Relaxed point defects in ZnBeSe2 (Pna21)

Each is one defect in a periodic cell, named by the atoms that it adds and removes. Nearby atoms may have rearranged, and its site needn't be the most stable one. Unless it was free, the lattice is the bulk crystal's, which may come from another functional.

As in place of one Se atom (AsBe16Se31Zn16, charge -1), relaxed in r2SCAN:
64
Lattice="-6.5849 -7.6503 6.2834 6.5849 -7.6503 6.2834 -6.5849 7.6503 6.2834" pbc="T T T"
Se 0.646 -2.749 2.449
Be -0.512 -0.953 3.137
Se -3.75 -2.987 5.368
Se -0.447 -0.846 5.39
Se -3.939 -6.577 5.597
Se 2.646 -6.586 5.579
Se -0.638 -4.891 5.588
Se -3.938 1.064 5.592
Be -6.081 -6.679 6.285
Be 0.513 -6.693 6.286
Be -2.778 -4.773 6.279
Be 3.814 -4.793 6.28
Zn 0.579 -2.875 6.293
Zn -2.728 -0.97 6.284
Be -6.078 0.953 6.279
Be -2.772 2.859 6.282
Zn -6.003 4.775 6.285
Zn -6.006 -2.865 6.417
Se -6.162 -6.805 8.526
Se 0.456 -6.808 8.532
Se -2.83 -4.666 8.527
Se 3.743 -4.681 8.525
Se -6.149 0.866 8.528
Se -2.85 2.98 8.531
Se 0.64 -10.407 8.711
Se -2.66 -8.708 8.742
Se 3.937 -8.719 8.733
Se 0.651 -2.753 8.737
Se -2.622 -1.069 8.727
As -5.919 -2.722 8.762
Be -3.806 -10.513 9.424
Be 2.775 -10.516 9.421
Be -0.517 -8.61 9.421
Zn -3.898 -6.677 9.41
Zn 2.729 -6.693 9.429
Zn -0.575 -4.776 9.42
Zn -7.092 -4.664 9.389
Be -3.842 -2.857 9.413
Be -7.078 -0.99 9.409
Be -0.507 -0.949 9.417
Zn -3.873 0.927 9.408
Zn -7.156 2.885 9.426
Se -3.739 -10.629 11.672
Se -0.449 -8.494 11.653
Se -10.32 -2.979 11.667
Se -3.722 -2.983 11.681
Se -7.045 -0.83 11.681
Se -0.443 -0.844 11.67
Se -0.644 -12.537 11.866
Se -3.935 -6.581 11.866
Se -7.239 -4.91 11.872
Se -0.639 -4.892 11.868
Zn -6.013 -2.885 12.531
Zn -2.701 -8.594 12.579
Be -6.074 -6.682 12.564
Be -2.775 -4.783 12.567
Zn -2.716 -0.952 12.572
Zn -9.3 -0.94 12.582
Se -6.133 -6.794 14.812
Se -2.845 -4.672 14.815
Se -2.657 -8.705 15.021
Be -3.792 -10.52 15.691
Zn -3.869 -6.706 15.72
Zn -7.163 -4.766 15.724

As in place of one Se atom (AsBe16Se31Zn16, charge +1), relaxed in r2SCAN:
64
Lattice="-6.5849 -7.6503 6.2834 6.5849 -7.6503 6.2834 -6.5849 7.6503 6.2834" pbc="T T T"
Se -2.043 -0.467 2.292
Se 0.709 -2.856 2.437
Be -0.176 -1.099 3.323
Se -3.757 -2.998 5.413
Se -0.398 -0.885 5.472
Se -3.964 -6.59 5.609
Se 2.639 -6.559 5.575
Se -0.664 -4.914 5.632
Se -3.938 1.068 5.583
Be -6.128 -6.704 6.193
Zn -2.71 -0.928 6.247
Be 0.518 -6.707 6.292
Be -2.802 -4.823 6.312
Be 3.797 -4.754 6.266
Zn -6.047 -2.88 6.319
Zn 0.609 -2.936 6.325
Be -6.081 0.96 6.288
Be -2.772 2.865 6.27
Zn -6.01 4.764 6.258
As -6.442 -6.826 8.412
Se 0.51 -6.831 8.548
Se 3.721 -4.53 8.505
Se -6.146 0.833 8.533
Se -2.842 2.943 8.509
Se -2.946 -4.755 8.562
Se 0.617 -10.397 8.714
Se -2.654 -8.74 8.725
Se 0.602 -2.797 8.742
Se -2.667 -1.098 8.689
Se -5.955 -2.758 8.754
Be -3.764 -10.57 9.42
Zn 2.776 -6.533 9.444
Zn -7.188 -4.773 9.428
Zn -0.611 -4.824 9.433
Be -3.824 -2.872 9.439
Be -7.11 -0.962 9.435
Be -0.527 -0.985 9.351
Zn -3.873 0.922 9.414
Be -0.51 -8.592 9.46
Zn -3.899 -6.815 9.507
Zn -7.141 2.838 9.488
Be 2.494 -10.936 9.593
Se -0.398 -0.872 11.562
Se -3.736 -10.612 11.659
Se -0.454 -8.494 11.686
Se -10.329 -2.983 11.669
Se -3.715 -2.93 11.709
Se -7.041 -0.848 11.683
Se -0.664 -12.525 11.835
Se -3.957 -6.57 11.904
Se -7.232 -4.896 11.874
Se -0.658 -4.902 11.881
Zn -6.008 -2.886 12.53
Zn -2.626 -0.867 12.458
Zn -2.721 -8.592 12.587
Be -6.078 -6.674 12.592
Be -2.787 -4.762 12.554
Zn -9.316 -0.956 12.559
Se -6.132 -6.804 14.816
Se -2.825 -4.647 14.824
Se -2.663 -8.683 15.025
Be -3.847 -10.458 15.716
Zn -3.876 -6.708 15.734
Zn -7.198 -4.799 15.696

As in place of one Se atom (AsBe16Se31Zn16, atomic moments summing to 0.6 μB), relaxed in r2SCAN:
64
Lattice="-6.5849 -7.6503 6.2834 6.5849 -7.6503 6.2834 -6.5849 7.6503 6.2834" pbc="T T T"
Se 0.64 -2.77 2.445
Be -0.529 -0.958 3.148
Se -3.746 -2.98 5.382
Se -0.455 -0.859 5.399
Se -3.934 -6.582 5.582
Se 2.652 -6.585 5.588
Se -0.646 -4.897 5.585
Se -3.937 1.069 5.584
Be -6.082 -6.706 6.262
Be 0.517 -6.689 6.278
Be -2.782 -4.785 6.274
Be 3.819 -4.794 6.276
Zn -6.013 -2.881 6.283
Zn 0.574 -2.886 6.286
Zn -2.721 -0.949 6.287
Be -6.07 0.961 6.28
Be -2.778 2.863 6.275
Zn -6.011 4.776 6.283
As -6.185 -6.866 8.466
Se 0.446 -6.796 8.528
Se 3.809 -4.701 8.531
Se -2.833 -4.647 8.521
Se -6.134 0.848 8.53
Se -2.846 2.995 8.524
Se 0.616 -10.392 8.729
Se -2.704 -8.665 8.741
Se 3.912 -8.731 8.733
Se 0.674 -2.782 8.726
Se -5.921 -2.732 8.723
Se -2.639 -1.056 8.727
Be -3.812 -10.499 9.421
Be 2.76 -10.517 9.422
Be -0.537 -8.585 9.422
Zn 2.721 -6.704 9.424
Zn -7.042 -4.781 9.443
Zn -0.572 -4.77 9.439
Be -3.791 -2.842 9.417
Be -0.501 -0.975 9.407
Be -7.102 -0.948 9.426
Zn -3.86 0.959 9.426
Zn -7.166 2.878 9.429
Zn -3.95 -6.602 9.457
Se -0.453 -0.863 11.637
Se -3.739 -10.636 11.671
Se -0.45 -8.493 11.668
Se -10.318 -2.98 11.671
Se -3.742 -2.977 11.667
Se -7.033 -0.843 11.672
Se -0.643 -12.54 11.852
Se -3.938 -6.576 11.896
Se -7.222 -4.894 11.88
Se -0.645 -4.895 11.877
Zn -2.719 -8.6 12.563
Be -6.076 -6.701 12.572
Be -2.781 -4.78 12.568
Zn -6.008 -2.877 12.57
Zn -2.706 -0.953 12.573
Zn -9.302 -0.94 12.577
Se -6.131 -6.81 14.814
Se -2.853 -4.671 14.815
Se -2.644 -8.723 15.009
Be -3.766 -10.529 15.71
Zn -3.864 -6.707 15.711
Zn -7.162 -4.774 15.699

As in place of one Se atom (AsBe16Se31Zn16, charge +3), relaxed in r2SCAN:
64
Lattice="-6.5849 -7.6503 6.2834 6.5849 -7.6503 6.2834 -6.5849 7.6503 6.2834" pbc="T T T"
Se 0.638 -2.676 2.445
Be -0.715 -1.241 3.328
Se -3.672 -2.94 5.276
Se -0.467 -0.837 5.427
Se -3.925 -6.56 5.544
Se 2.621 -6.576 5.628
Se -0.618 -4.873 5.575
Se -3.96 1.086 5.603
Be -6.077 -6.624 6.102
Be -2.754 -4.753 6.107
Zn -5.928 -3.066 6.111
Be 3.778 -4.772 6.236
Be 0.5 -6.661 6.292
Zn 0.577 -2.874 6.299
Zn -2.754 -0.918 6.276
Be -6.078 0.919 6.289
Be -2.854 2.881 6.332
Zn -6.03 4.793 6.284
Se -6.016 -6.431 8.383
Se -2.97 -4.625 8.416
As -5.395 -3.989 8.401
Se 0.382 -6.784 8.542
Se 3.688 -4.614 8.508
Se -6.135 0.841 8.54
Se -2.919 2.999 8.547
Se 0.645 -10.376 8.688
Se -2.632 -8.732 8.736
Se 3.919 -8.64 8.72
Se 0.618 -2.718 8.739
Se -2.694 -1.03 8.73
Be 2.78 -10.489 9.346
Be -0.531 -0.917 9.43
Zn -7.153 2.916 9.415
Be -3.818 -10.489 9.459
Be -0.506 -8.631 9.475
Zn -3.788 -6.787 9.512
Zn 2.666 -6.658 9.458
Zn -3.893 0.985 9.498
Zn -0.289 -4.754 9.584
Be -7.415 -0.502 9.598
Zn -7.495 -4.971 9.705
Be -3.391 -2.84 9.652
Se -0.733 -12.575 11.729
Se -3.765 -10.613 11.683
Se -0.395 -8.583 11.738
Se -10.35 -2.969 11.688
Se -3.708 -2.957 11.747
Se -7.064 -0.817 11.691
Se -0.442 -0.835 11.664
Se -3.931 -6.574 11.891
Se -0.646 -4.909 11.924
Se -7.26 -4.889 12.006
Zn -2.687 -8.611 12.536
Zn -6.017 -2.849 12.544
Be -6.054 -6.692 12.581
Be -2.778 -4.793 12.589
Zn -9.349 -0.939 12.586
Zn -2.68 -0.888 12.568
Se -6.154 -6.791 14.801
Se -2.832 -4.653 14.804
Se -2.688 -8.706 14.989
Zn -7.203 -4.737 15.593
Zn -3.902 -6.659 15.679
Be -3.835 -10.473 15.753

As in place of one Se atom (AsBe16Se31Zn16, charge +2, atomic moments summing to 0.7 μB), loosely relaxed in r2SCAN:
64
Lattice="-6.5849 -7.6503 6.2834 6.5849 -7.6503 6.2834 -6.5849 7.6503 6.2834" pbc="T T T"
Se 0.664 -2.742 2.424
Be -0.506 -0.945 3.141
Se -3.728 -2.978 5.353
Se -0.414 -0.851 5.377
Se -3.941 -6.568 5.593
Se 2.649 -6.591 5.589
Se -0.656 -4.89 5.624
Se -3.916 1.046 5.562
Be 3.805 -4.788 6.249
Zn -6.015 -2.832 6.242
Zn -2.684 -0.966 6.248
Be -6.051 0.836 6.182
Be -6.08 -6.679 6.263
Be 0.52 -6.689 6.283
Be -2.813 -4.771 6.297
Zn 0.589 -2.876 6.313
Be -2.81 2.857 6.288
Zn -6.018 4.752 6.26
Se -5.954 0.307 8.425
Se -6.104 -6.793 8.515
Se 0.419 -6.792 8.514
Se 3.7 -4.659 8.498
Se -2.903 -4.628 8.543
Se -2.862 2.97 8.529
As -5.762 -2.223 8.566
Se 0.641 -10.416 8.702
Se -2.681 -8.717 8.737
Se 3.945 -8.708 8.731
Se -2.531 -1.041 8.701
Se 0.628 -2.796 8.753
Be -3.796 -10.521 9.446
Be 2.771 -10.503 9.405
Be -0.535 -8.619 9.352
Zn 2.683 -6.718 9.404
Zn -3.842 -6.686 9.467
Zn -7.402 -5.099 9.547
Zn -0.611 -4.791 9.47
Be -3.682 -2.76 9.474
Be -0.421 -0.96 9.451
Zn -3.771 0.924 9.457
Be -7.342 -0.954 9.631
Zn -7.342 3.222 9.587
Se -0.495 -8.519 11.564
Se -3.75 -10.635 11.675
Se -10.331 -2.986 11.677
Se -3.701 -2.971 11.678
Se -0.433 -0.848 11.68
Se -7.087 -0.837 11.761
Se -0.631 -12.523 11.89
Se -3.935 -6.573 11.889
Se -7.224 -4.872 11.899
Se -0.621 -4.945 11.925
Zn -2.723 -8.598 12.535
Be -6.065 -6.697 12.568
Be -2.764 -4.799 12.563
Zn -5.97 -2.855 12.557
Zn -9.374 -0.948 12.607
Zn -2.705 -0.94 12.586
Se -6.139 -6.795 14.809
Se -2.858 -4.695 14.809
Se -2.727 -8.74 15.001
Be -3.84 -10.529 15.735
Zn -3.891 -6.699 15.742
Zn -7.166 -4.759 15.727
